Relaxed point defects in Cu2CdSnSe3S (Cm)

Each is one defect in a periodic cell, named by the atoms that it adds and removes. Nearby atoms may have rearranged, and its site needn't be the most stable one. Unless it was free, the lattice is the bulk crystal's, which may come from another functional.

Cd in place of one Se atom (Cd7Cu12S6Se17Sn6, charge -2), loosely relaxed in r2SCAN:
48
Lattice="4.052 -8.1832 -5.6634 4.1202 -8.1832 5.6595 -8.1722 -8.1832 0.0039" pbc="T T T"
S 0.073 -12.405 -4.581
S 3.934 -8.211 -4.406
Cd -1.98 -16.26 -3.124
Cd 1.989 -12.358 -2.938
Sn 2.015 -8.227 -2.888
Sn -1.776 -11.992 -2.75
Se -1.997 -18.372 -1.358
Se -6.276 -10.258 -1.404
Se 2.097 -6.176 -1.356
Se -1.882 -6.07 -1.418
Se 2.12 -18.303 -1.322
Se -2.033 -14.31 -1.339
Se 1.956 -10.23 -1.299
Se 2.159 -14.366 -1.24
Se 6.216 -14.236 -1.2
Se -2.332 -9.693 -0.727
Cu -4.045 -5.724 -0.504
Cu -4.35 -10.795 -0.214
Cu 4.14 -18.626 -0.064
Cu 0.014 -14.465 -0.116
Cu 4.093 -10.357 -0.131
Cu 0.043 -18.364 -0.013
Cu -4.044 -14.28 -0.01
Cu 0.084 -6.266 -0.008
Cu 0.098 -22.63 0.117
Cu 4.143 -14.266 0.101
Cu -0.032 -1.966 0.123
Cu -0.084 -10.057 0.163
Cd -4.149 -8.198 0.656
Se -4.005 -16.438 1.131
S -0.002 -16.398 1.139
Se 0.076 -12.303 1.107
Se 0.228 -20.473 1.176
Se 4.128 -16.469 1.154
S 4.075 -12.256 1.157
Se 0.122 -4.128 1.171
S -4.137 -12.41 1.281
S 0.196 -8.109 1.307
Cd -1.961 -20.524 2.573
Sn -1.939 -16.419 2.649
Sn -2.007 -8.085 2.606
Cd 1.989 -16.458 2.727
Cd -2.017 -12.173 2.746
Sn 2.138 -12.208 2.677
Sn -6.072 -12.271 2.823
Cd 2.141 -8.109 2.836
Se -2.027 -14.398 4.267
Se 2.147 -10.267 4.35

Cd in place of one Se atom (Cd7Cu12S6Se17Sn6, charge -4), loosely relaxed in r2SCAN:
48
Lattice="4.052 -8.1832 -5.6634 4.1202 -8.1832 5.6595 -8.1722 -8.1832 0.0039" pbc="T T T"
S 0.05 -12.182 -4.576
S 3.92 -8.209 -4.428
Cd -1.851 -16.287 -3.406
Cd 1.981 -12.328 -2.974
Sn 2.001 -8.16 -2.913
Cd -2.128 -8.204 -2.747
Sn -1.714 -12.19 -2.605
Se -1.879 -18.306 -1.499
Se -2.07 -14.584 -1.367
Se -6.315 -10.222 -1.428
Se 1.997 -6.111 -1.364
Se 2.108 -18.302 -1.323
Se 2.125 -14.354 -1.279
Se 6.213 -14.301 -1.263
Se 1.996 -10.172 -1.341
Se -2.301 -9.999 -0.8
Se -2.193 -6.405 -0.829
Cu 4.188 -10.175 -0.301
Cu -4.35 -5.68 -0.243
Cu -0.018 -14.47 -0.089
Cu -4.104 -14.238 -0.068
Cu -4.452 -10.681 -0.111
Cu 0.038 -18.35 0.008
Cu 4.108 -18.403 -0.037
Cu 4.136 -14.156 0.036
Cu -0.129 -1.961 0.042
Cu 0.033 -6.304 0.113
Cu 0.016 -22.582 0.156
Cu -0.034 -10.069 0.164
Cd -3.868 -8.167 0.55
S 4.27 -12.078 0.897
Se -3.982 -16.378 1.121
Se 0.094 -12.311 1.089
Se 0.288 -20.447 1.247
S 0.051 -16.398 1.203
Se 4.052 -16.297 1.197
Se 0.132 -4.103 1.174
S -4.157 -12.396 1.258
S 0.283 -8.179 1.369
Cd -1.997 -20.467 2.491
Sn -1.938 -8.122 2.605
Sn -1.93 -16.361 2.662
Sn 2.359 -12.629 2.651
Cd -1.969 -12.124 2.65
Sn -6.062 -12.285 2.832
Cd 2.244 -8.302 2.904
Se -2.166 -14.307 4.225
Se 2.069 -10.435 4.314

Cd in place of one Se atom (Cd7Cu12S6Se17Sn6, charge +1, atomic moments summing to 0.7 μB), loosely relaxed in r2SCAN:
48
Lattice="4.052 -8.1832 -5.6634 4.1202 -8.1832 5.6595 -8.1722 -8.1832 0.0039" pbc="T T T"
S -0.096 -12.353 -4.453
S 3.986 -8.256 -4.491
Cd -2.149 -16.425 -2.987
Sn -2.018 -12.302 -2.902
Cd 1.943 -12.238 -2.914
Sn 2.041 -8.005 -2.904
Se -2.024 -6.165 -1.355
Se -2.027 -18.476 -1.289
Se 2.032 -18.396 -1.275
Se 2.035 -14.37 -1.326
Se -2.039 -14.337 -1.322
Se 6.131 -14.322 -1.273
Se -2.024 -10.307 -1.295
Se -6.113 -10.224 -1.332
Se 2.066 -10.144 -1.341
Cd 2.065 -5.858 -0.821
Cu 0.034 -22.72 -0.059
Cu 4.067 -10.431 -0.072
Cu 0.003 -1.946 -0.064
Cu 4.079 -18.635 -0.031
Cu -0.005 -14.494 -0.009
Cu 4.046 -14.3 0.027
Cu -4.086 -10.349 -0.041
Cu 0.04 -10.171 -0.026
Cu -4.058 -6.089 0.016
Cu -0.016 -18.371 0.054
Cu -0.355 -6.249 0.314
Cu -3.735 -14.207 0.389
Se 0.094 -20.56 1.12
Se 4.168 -16.477 1.085
Se 0.089 -12.329 1.13
Se 4.129 -8.256 1.14
Se -4.019 -8.23 1.148
S -0.059 -16.416 1.203
S 4.029 -12.344 1.178
S -0.062 -8.262 1.222
Se 0.085 -4.083 1.158
S -4.127 -12.225 1.27
Cd -2.058 -20.392 2.597
Cd 2.059 -16.449 2.648
Sn -1.977 -16.369 2.743
Sn 2.103 -12.307 2.73
Sn -6.071 -12.313 2.818
Cd -2 -12.279 2.752
Sn -2.023 -8.215 2.779
Cd 1.997 -8.217 2.759
Se -1.965 -14.387 4.358
Se 2.076 -10.333 4.353

Cd in place of one Se atom (Cd7Cu12S6Se17Sn6, charge -5, atomic moments summing to 0.7 μB), loosely relaxed in r2SCAN:
48
Lattice="4.052 -8.1832 -5.6634 4.1202 -8.1832 5.6595 -8.1722 -8.1832 0.0039" pbc="T T T"
S 0.059 -12.157 -4.581
S 3.902 -8.211 -4.424
Cd -1.869 -16.305 -3.39
Cd 1.972 -12.313 -2.967
Sn 2 -8.161 -2.893
Cd -2.163 -8.207 -2.769
Sn -1.733 -12.158 -2.63
Se -1.883 -18.324 -1.49
Se 2.131 -18.298 -1.366
Se -2.073 -14.548 -1.394
Se 1.987 -6.111 -1.355
Se 2.158 -14.34 -1.316
Se 6.209 -14.32 -1.262
Se -6.394 -10.342 -1.319
Se 1.973 -10.18 -1.328
Se -2.335 -9.994 -0.783
Se -2.201 -6.412 -0.826
Cu 4.178 -10.158 -0.288
Cu -4.354 -5.646 -0.264
Cu 0 -14.427 -0.157
Cu 4.111 -18.383 -0.053
Cu -4.104 -14.24 -0.067
Cu -4.481 -10.714 -0.077
Cu 0.069 -18.352 -0.025
Cu 4.143 -14.157 0.037
Cu 0.032 -6.326 0.115
Cu -0.181 -1.982 0.095
Cu 0.006 -22.572 0.18
Cu -0.057 -10.061 0.173
Cd -3.918 -8.16 0.532
S 4.257 -12.078 0.89
S 0.215 -16.36 1.038
Se -3.937 -16.365 1.117
Se 0.105 -12.308 1.073
Se 4.063 -16.292 1.209
Se 0.117 -4.138 1.208
Se 0.244 -20.418 1.264
S -4.138 -12.42 1.288
S 0.286 -8.186 1.389
Cd -2.033 -20.44 2.527
Sn 2.358 -12.635 2.646
Sn -1.949 -8.112 2.581
Sn -1.785 -16.41 2.69
Cd -1.941 -12.157 2.672
Sn -6.058 -12.304 2.835
Cd 2.305 -8.307 2.87
Se -2.209 -14.247 4.27
Se 2.061 -10.434 4.294

Cd in place of one Cu atom (Cd7Cu11S6Se18Sn6, charge +1), relaxed in r2SCAN:
48
Lattice="4.052 -8.1832 -5.6634 4.1202 -8.1832 5.6595 -8.1722 -8.1832 0.0039" pbc="T T T"
S -0.091 -12.264 -4.459
S 4.003 -8.356 -4.339
Cd -2.046 -16.379 -2.878
Sn -1.976 -12.257 -2.868
Cd 1.982 -12.273 -2.948
Sn 2.01 -8.203 -2.867
Se 5.94 -14.296 -1.423
Se -2.022 -18.487 -1.28
Se 2.066 -18.368 -1.323
Se 2.033 -14.357 -1.309
Se -2.052 -14.27 -1.29
Se -2.018 -10.252 -1.283
Se -6.125 -10.152 -1.286
Se 2.03 -10.206 -1.287
Se 2.075 -6.191 -1.287
Se -2.008 -6.1 -1.311
Cd 0.014 -22.585 -0.065
Cu 4.086 -18.536 -0.035
Cu 0.021 -18.224 -0.047
Cu -0.01 -14.442 -0.038
Cu -4.088 -14.211 0.046
Cu 4.076 -10.359 -0.039
Cu -4.085 -10.347 -0.032
Cu -0.007 -10.124 0.045
Cu 0.01 -6.273 -0.034
Cu -0.022 -2.005 -0.025
Cu 3.988 -14.213 0.09
Cu -3.989 -6.033 0.098
Se -4.001 -16.392 1.113
Se 4.162 -16.392 1.128
Se 0.084 -12.297 1.118
Se 0.055 -4.131 1.118
S -0.044 -16.349 1.194
S -4.155 -12.268 1.19
S 4.02 -12.261 1.216
Se -4.011 -8.212 1.157
S -0.074 -8.183 1.189
Se 0.057 -20.299 1.263
Cd -2.069 -12.205 2.649
Cd 2.012 -8.25 2.638
Sn -1.979 -16.395 2.702
Cd 2.014 -16.363 2.709
Sn 2.078 -12.282 2.747
Sn -6.098 -12.231 2.7
Cd 6.025 -12.267 2.785
Sn -1.981 -8.17 2.751
Se -1.791 -14.337 4.25
Se 2.079 -10.27 4.338

Cd in place of one Sn atom (Cd7Cu12S6Se18Sn5, charge -2), loosely relaxed in r2SCAN:
48
Lattice="4.052 -8.1832 -5.6634 4.1202 -8.1832 5.6595 -8.1722 -8.1832 0.0039" pbc="T T T"
S -0.06 -12.287 -4.444
S 3.998 -8.172 -4.442
Cd -2.038 -16.357 -2.989
Cd 1.995 -12.379 -2.894
Sn -2.002 -12.283 -2.917
Sn 2.059 -8.179 -2.914
Se 2.068 -10.202 -1.353
Se -2.023 -18.447 -1.299
Se -2.046 -14.284 -1.294
Se 6.133 -14.277 -1.313
Se -2.01 -10.278 -1.305
Se -6.135 -10.187 -1.317
Se 2.082 -6.164 -1.324
Se -2.043 -6.077 -1.312
Se 2.035 -18.373 -1.233
Se 2.066 -14.347 -1.241
Cu -0.001 -22.631 -0.036
Cu 4.08 -18.549 -0.034
Cu -0.002 -18.3 0.042
Cu 0.008 -14.443 -0.027
Cu -4.087 -14.205 0.044
Cu 4.083 -14.191 0.035
Cu -4.082 -10.336 -0.026
Cu 4.083 -10.346 -0.039
Cu 0.029 -10.125 0.016
Cu 0.002 -6.253 -0.045
Cu -4.104 -6.039 0.036
Cu 0 -1.927 0.045
Se 4.169 -16.384 1.135
Se -4.051 -8.199 1.097
S 0.002 -8.177 1.131
Se 0.082 -4.111 1.138
Se 0.072 -20.494 1.163
Se -4.015 -16.387 1.154
S -0.071 -16.364 1.221
S -4.141 -12.261 1.206
Se 0.041 -12.281 1.159
S 4.032 -12.253 1.223
Cd 2.017 -16.362 2.715
Sn 2.076 -12.251 2.742
Cd 6.099 -12.262 2.71
Cd -1.975 -8.177 2.726
Cd 1.94 -8.179 2.671
Sn -1.999 -16.351 2.759
Sn -6.072 -12.266 2.751
Cd -2.088 -12.159 2.782
Se -2.005 -14.335 4.332
Se 2.106 -10.254 4.364

Sn in place of one S atom (Cd6Cu12S5Se18Sn7, charge -2), loosely relaxed in r2SCAN:
48
Lattice="4.052 -8.1832 -5.6634 4.1202 -8.1832 5.6595 -8.1722 -8.1832 0.0039" pbc="T T T"
Sn 3.967 -8.128 -4.878
S -0.127 -12.249 -4.429
Cd -2.179 -16.629 -3.088
Sn -2.07 -12.3 -2.894
Cd 1.925 -12.206 -2.893
Sn 2.01 -8.191 -2.935
Se -2.164 -14.42 -1.451
Se -5.85 -10.245 -1.45
Se 2.189 -18.38 -1.298
Se 2.055 -14.365 -1.317
Se 6.115 -14.178 -1.275
Se -2.017 -10.282 -1.299
Se 1.986 -6.186 -1.276
Se -2.015 -5.976 -1.299
Se -1.97 -18.486 -1.222
Se 1.992 -10.174 -1.238
Cu 0.109 -22.283 -0.329
Cu -0.113 -14.563 -0.231
Cu 0.118 -18.261 -0.007
Cu -4.127 -14.232 0.006
Cu 4.08 -10.351 -0.036
Cu -0.039 -6.445 -0.009
Cu 0.481 -2.327 -0.042
Cu 4.207 -18.422 0.13
Cu 4.041 -14.19 0.109
Cu -3.972 -10.366 0.105
Cu -0.027 -10.243 0.098
Cu -3.998 -5.983 0.059
Se -0.051 -12.49 0.984
Se 0.059 -20.394 1.132
S -0.106 -16.356 1.177
S -4.217 -12.312 1.228
S 3.914 -12.233 1.237
Se -3.937 -8.186 1.179
Se 4.097 -8.207 1.16
Se -0.021 -4.283 1.158
Se 3.932 -16.305 1.304
S 0.038 -8.312 1.27
Cd 5.988 -12.387 2.634
Cd -2.071 -12.189 2.601
Sn -2.024 -16.332 2.721
Sn 1.855 -11.939 2.81
Sn -1.923 -8.186 2.76
Sn 1.985 -4.059 2.752
Cd 1.822 -16.268 2.858
Cd 2.045 -8.201 2.887
Se -1.837 -14.275 4.257
Se 2.422 -9.944 4.852

Sn in place of one S atom (Cd6Cu12S5Se18Sn7, charge -1, atomic moments summing to 0.7 μB), loosely relaxed in r2SCAN:
48
Lattice="4.052 -8.1832 -5.6634 4.1202 -8.1832 5.6595 -8.1722 -8.1832 0.0039" pbc="T T T"
Sn 4.031 -8.226 -4.875
S -0.12 -12.25 -4.44
Cd -2.133 -16.419 -3.011
Sn 2.031 -8.172 -2.954
Sn -2.047 -12.265 -2.888
Cd 1.915 -12.208 -2.884
Se -5.861 -10.248 -1.435
Se -2.007 -18.431 -1.259
Se 2.132 -18.387 -1.287
Se 2.057 -14.355 -1.31
Se -2.117 -14.313 -1.348
Se 6.092 -14.188 -1.266
Se -2.012 -10.264 -1.282
Se 2.007 -10.153 -1.262
Se 1.973 -6.185 -1.274
Se -2.019 -6.013 -1.281
Cu 0.108 -22.302 -0.358
Cu 0.352 -2.404 -0.221
Cu -0.064 -14.519 -0.141
Cu 0.046 -18.323 0.002
Cu -4.156 -14.219 0
Cu 4.071 -10.358 -0.032
Cu -0.037 -6.396 0.018
Cu 4.167 -18.443 0.075
Cu 4.022 -14.213 0.126
Cu -3.971 -10.367 0.109
Cu -0.002 -10.203 0.078
Cu -4.001 -6.008 0.091
Se -0.018 -12.423 1.038
Se -4.062 -16.383 1.136
Se 0.053 -20.456 1.165
S -0.095 -16.383 1.169
S -4.198 -12.311 1.238
S 3.921 -12.242 1.23
Se -3.932 -8.199 1.196
Se 0.017 -4.239 1.207
Se 3.956 -16.335 1.282
S 0.014 -8.283 1.27
Cd -2.069 -12.203 2.643
Sn -2.017 -16.358 2.699
Cd 5.979 -12.383 2.66
Cd 1.846 -16.287 2.829
Sn -6.132 -12.216 2.777
Sn 1.911 -12.057 2.816
Sn -1.929 -8.188 2.784
Cd 2.048 -8.149 2.815
Se -1.83 -14.32 4.278
Se 2.313 -10.041 4.657

Sn in place of one Se atom (Cd6Cu12S6Se17Sn7, charge -2), relaxed in r2SCAN:
48
Lattice="4.052 -8.1832 -5.6634 4.1202 -8.1832 5.6595 -8.1722 -8.1832 0.0039" pbc="T T T"
S 0.042 -12.194 -4.546
S 3.938 -8.182 -4.399
Cd -2.014 -16.338 -3.05
Cd 1.999 -12.325 -2.935
Sn 2.005 -8.186 -2.896
Sn -1.832 -12.197 -2.826
Se -6.24 -10.223 -1.355
Se -1.97 -18.425 -1.322
Se 2.08 -18.328 -1.3
Se 2.095 -14.378 -1.281
Se -2.043 -14.329 -1.297
Se 6.167 -14.272 -1.272
Se 1.978 -10.194 -1.309
Se 2.008 -6.161 -1.324
Se -2.14 -6.101 -1.216
Se -2.214 -10.215 -1.085
Cu 4.103 -18.447 -0.056
Cu 4.092 -10.327 -0.136
Cu -4.222 -5.861 -0.07
Cu 0.003 -14.436 -0.029
Cu -4.116 -14.296 -0.039
Cu 4.107 -14.231 0.021
Cu -4.302 -10.574 0.016
Cu -0.063 -6.306 -0.025
Cu 0.005 -22.611 0.07
Cu 0.037 -18.314 0.054
Cu -0.083 -10.079 0.082
Cu -0.062 -1.937 0.083
Sn -4.033 -8.197 0.778
Se -3.982 -16.431 1.123
S 4.14 -12.243 1.069
Se 0.19 -20.465 1.209
S -0.016 -16.37 1.224
Se 4.08 -16.355 1.197
S -4.157 -12.424 1.238
Se 0.12 -12.284 1.15
Se 0.101 -4.124 1.154
S 0.093 -8.163 1.298
Cd 6.147 -12.291 2.621
Sn -1.966 -16.363 2.732
Sn 2.241 -12.318 2.721
Cd -2.026 -12.16 2.679
Sn -2.025 -8.154 2.657
Cd 1.982 -16.385 2.843
Sn -6.071 -12.273 2.79
Cd 2.118 -8.178 2.772
Se -2.101 -14.302 4.275
Se 2.103 -10.267 4.35

Sn in place of one Se atom (Cd6Cu12S6Se17Sn7, charge -1, atomic moments summing to 0.6 μB), loosely relaxed in r2SCAN:
48
Lattice="4.052 -8.1832 -5.6634 4.1202 -8.1832 5.6595 -8.1722 -8.1832 0.0039" pbc="T T T"
S 0.018 -12.275 -4.491
S 3.941 -8.188 -4.386
Cd -2.015 -16.32 -3.014
Sn -1.895 -12.25 -2.855
Cd 2.02 -12.322 -2.898
Sn 2.012 -8.194 -2.883
Se -6.249 -10.224 -1.359
Se -1.994 -18.425 -1.298
Se 2.09 -18.33 -1.292
Se 2.097 -14.386 -1.267
Se -2.042 -14.298 -1.267
Se 6.161 -14.264 -1.257
Se 2.001 -10.196 -1.285
Se 2.043 -6.171 -1.305
Se -2.045 -6.056 -1.314
Se -2.138 -10.238 -1.186
Cu -4.179 -5.82 -0.214
Cu -4.255 -10.597 -0.131
Cu 4.103 -10.338 -0.08
Cu 4.109 -18.53 -0.026
Cu 0.034 -18.316 0.032
Cu 0.011 -14.446 -0.027
Cu -4.091 -14.239 0.013
Cu 4.102 -14.221 0.05
Cu -0.025 -6.286 -0.017
Cu -0.001 -22.626 0.073
Cu -0.068 -10.076 0.078
Cu -0.055 -1.941 0.108
Sn -4.083 -8.201 0.772
Se -3.998 -16.401 1.137
Se 0.096 -12.288 1.141
Se 0.162 -20.465 1.183
S -0.029 -16.376 1.212
Se 4.114 -16.389 1.173
S 4.077 -12.255 1.152
Se 0.1 -4.121 1.164
S -4.147 -12.346 1.258
S 0.061 -8.158 1.286
Cd 6.145 -12.316 2.648
Sn -1.972 -16.374 2.717
Cd -2.032 -12.165 2.71
Sn 2.159 -12.241 2.715
Sn -2.045 -8.155 2.671
Cd 1.996 -16.376 2.778
Sn -6.077 -12.265 2.802
Cd 2.082 -8.155 2.769
Se -2.102 -14.33 4.282
Se 2.105 -10.261 4.365

Sn in place of one Cu atom (Cd6Cu11S6Se18Sn7, charge +3), loosely relaxed in r2SCAN:
48
Lattice="4.052 -8.1832 -5.6634 4.1202 -8.1832 5.6595 -8.1722 -8.1832 0.0039" pbc="T T T"
S -0.078 -12.266 -4.469
S 4.012 -8.278 -4.39
Cd 1.996 -12.265 -2.954
Cd -1.987 -16.363 -2.867
Sn -1.899 -12.273 -2.825
Sn 1.943 -8.18 -2.834
Se 5.944 -14.306 -1.415
Se -2.07 -18.484 -1.283
Se 2.066 -18.353 -1.3
Se -2.04 -14.282 -1.264
Se 2.055 -14.343 -1.307
Se -2.024 -10.255 -1.281
Se -6.083 -10.168 -1.28
Se 2.036 -10.201 -1.294
Se 2.077 -6.176 -1.268
Se -2.027 -6.105 -1.31
Sn -0.001 -22.537 -0.061
Cu -0.014 -18.24 -0.09
Cu 0.008 -1.946 -0.05
Cu 4.088 -18.54 -0.031
Cu 0.012 -14.459 -0.025
Cu -4.085 -14.216 0.046
Cu -4.056 -10.369 -0.007
Cu 4.044 -10.373 -0.019
Cu -0.008 -10.123 0.04
Cu -0.005 -6.262 -0.036
Cu 3.998 -14.238 0.104
Cu -3.994 -6.033 0.092
Se -4.012 -16.397 1.097
Se 4.151 -16.406 1.122
Se 0.083 -12.297 1.117
Se -3.992 -8.216 1.145
Se 0.05 -4.092 1.085
S -0.034 -16.382 1.187
S -4.136 -12.288 1.198
S 4.001 -12.276 1.215
S -0.077 -8.173 1.184
Se 0.058 -20.321 1.266
Cd -2.054 -12.136 2.637
Cd 2.006 -8.328 2.607
Sn -1.986 -16.467 2.659
Cd 2.016 -16.371 2.715
Sn -6.099 -12.177 2.652
Sn 2.066 -12.283 2.754
Cd 5.95 -12.281 2.814
Sn -1.976 -8.165 2.761
Se -1.818 -14.346 4.288
Se 2.079 -10.279 4.356

Sn in place of one Cu atom (Cd6Cu11S6Se18Sn7, charge +1), loosely relaxed in r2SCAN:
48
Lattice="4.052 -8.1832 -5.6634 4.1202 -8.1832 5.6595 -8.1722 -8.1832 0.0039" pbc="T T T"
S -0.103 -12.265 -4.466
S 3.931 -8.703 -4.151
Cd 1.962 -12.263 -2.93
Sn -1.989 -12.209 -2.874
Cd -2.086 -16.4 -2.838
Sn 1.954 -8.296 -2.794
Se 2.072 -18.358 -1.364
Se 6.043 -14.271 -1.378
Se 2.085 -14.346 -1.28
Se -2.067 -14.243 -1.313
Se -2.039 -10.213 -1.285
Se -6.135 -10.084 -1.289
Se 2.079 -6.204 -1.317
Se -1.966 -6.101 -1.289
Se -2.046 -18.51 -1.244
Se 1.957 -10.259 -1.201
Cu 0.028 -18.159 -0.122
Cu -0.009 -14.412 -0.101
Cu -0.044 -2.105 -0.089
Cu 4.079 -18.541 -0.04
Cu -4.096 -14.227 0.034
Cu 4.04 -10.386 -0.024
Cu -4.091 -10.325 -0.037
Cu 0.051 -6.3 -0.013
Sn 0.262 -22.677 0.102
Cu 4.067 -14.234 0.121
Cu -0.077 -10.1 0.086
Cu -3.99 -6.035 0.086
Se -4.02 -16.398 1.097
Se 4.155 -16.416 1.146
S -0.026 -16.309 1.137
S -4.212 -12.267 1.143
Se 0.098 -12.29 1.071
Se 0.035 -4.19 1.141
S 4.023 -12.279 1.239
Se -4.051 -8.199 1.171
S -0.077 -8.182 1.225
Se 0.033 -20.138 1.28
Cd -2.098 -12.095 2.507
Sn -1.96 -16.367 2.635
Cd 1.99 -16.329 2.696
Sn 2.057 -12.304 2.737
Sn -6.119 -12.225 2.703
Cd 2.015 -8.222 2.666
Cd 6.015 -12.237 2.814
Sn -2 -8.13 2.756
Se -1.605 -14.232 4.016
Se 2.056 -10.284 4.315

Sn in place of one Cu atom (Cd6Cu11S6Se18Sn7, charge +2, atomic moments summing to 0.8 μB), loosely relaxed in r2SCAN:
48
Lattice="4.052 -8.1832 -5.6634 4.1202 -8.1832 5.6595 -8.1722 -8.1832 0.0039" pbc="T T T"
S -0.086 -12.265 -4.461
S 3.994 -8.445 -4.269
Cd 1.986 -12.279 -2.945
Cd -2.009 -16.38 -2.844
Sn -1.936 -12.245 -2.84
Sn 1.964 -8.231 -2.814
Se 5.883 -14.287 -1.469
Se -2.046 -18.5 -1.267
Se 2.08 -18.361 -1.33
Se 2.039 -14.355 -1.295
Se -2.052 -14.264 -1.281
Se -2.023 -10.239 -1.274
Se 2.024 -10.235 -1.261
Se -6.117 -10.137 -1.277
Se 2.081 -6.195 -1.28
Se -2.007 -6.105 -1.308
Cu 0.019 -18.195 -0.102
Cu -0.028 -1.989 -0.051
Sn 0.024 -22.586 -0.032
Cu 4.089 -18.541 -0.029
Cu -0.01 -14.445 -0.037
Cu -4.088 -14.218 0.045
Cu 4.058 -10.375 -0.018
Cu -4.077 -10.346 -0.023
Cu -0.014 -10.126 0.045
Cu 0.008 -6.269 -0.035
Cu 3.994 -14.235 0.114
Cu -3.989 -6.031 0.093
Se -4 -16.397 1.101
Se 4.169 -16.407 1.133
Se 0.093 -12.296 1.108
Se 0.037 -4.121 1.092
S -0.023 -16.35 1.182
S -4.162 -12.273 1.177
S 4.021 -12.277 1.229
Se -4.009 -8.208 1.16
S -0.08 -8.182 1.177
Se 0.06 -20.213 1.288
Cd -2.068 -12.146 2.6
Cd 2.009 -8.285 2.609
Sn -1.968 -16.428 2.662
Cd 2.022 -16.363 2.71
Sn 2.073 -12.289 2.75
Sn -6.114 -12.192 2.658
Cd 5.993 -12.268 2.819
Sn -1.975 -8.159 2.755
Se -1.722 -14.315 4.184
Se 2.065 -10.271 4.332

Sn in place of one Cd atom (Cd5Cu12S6Se18Sn7, charge +2), relaxed in r2SCAN:
48
Lattice="4.052 -8.1832 -5.6634 4.1202 -8.1832 5.6595 -8.1722 -8.1832 0.0039" pbc="T T T"
S -0.09 -12.273 -4.467
S 4.03 -8.197 -4.457
Cd 1.975 -12.262 -2.95
Sn -2.041 -12.192 -2.977
Sn -2.116 -16.366 -2.923
Sn 2.008 -8.178 -2.866
Se -2.008 -18.442 -1.327
Se 2.04 -18.382 -1.294
Se -2.028 -14.283 -1.333
Se 2.063 -14.339 -1.292
Se 6.13 -14.274 -1.29
Se -2.021 -10.264 -1.279
Se -6.123 -10.177 -1.302
Se 2.042 -10.19 -1.297
Se 2.069 -6.164 -1.298
Se -2.037 -6.102 -1.292
Cu 0.014 -22.652 -0.038
Cu 4.085 -18.54 -0.039
Cu -0.006 -18.305 0.04
Cu 0.003 -14.437 -0.027
Cu -4.079 -14.232 0.027
Cu 4.08 -14.208 0.038
Cu -4.089 -10.354 -0.032
Cu 4.092 -10.347 -0.045
Cu 0.001 -10.11 0.041
Cu 0.005 -6.266 -0.033
Cu -4.085 -6.035 0.029
Cu -0.012 -1.949 0.021
Se 0.038 -20.488 1.118
Se -4.005 -16.391 1.136
Se 4.177 -16.388 1.116
Se 0.076 -12.288 1.134
Se 0.069 -4.119 1.129
S -0.062 -16.362 1.205
S -4.109 -12.286 1.188
S 4.027 -12.265 1.195
Se -4.065 -8.205 1.18
S -0.075 -8.176 1.206
Sn -1.991 -16.362 2.748
Cd 2.019 -16.355 2.704
Sn -6.06 -12.342 2.685
Cd -2.054 -12.28 2.722
Sn 2.098 -12.282 2.749
Cd 6.077 -12.258 2.719
Cd 2.02 -8.186 2.71
Sn -1.94 -8.176 2.814
Se -1.984 -14.366 4.356
Se 2.091 -10.269 4.357
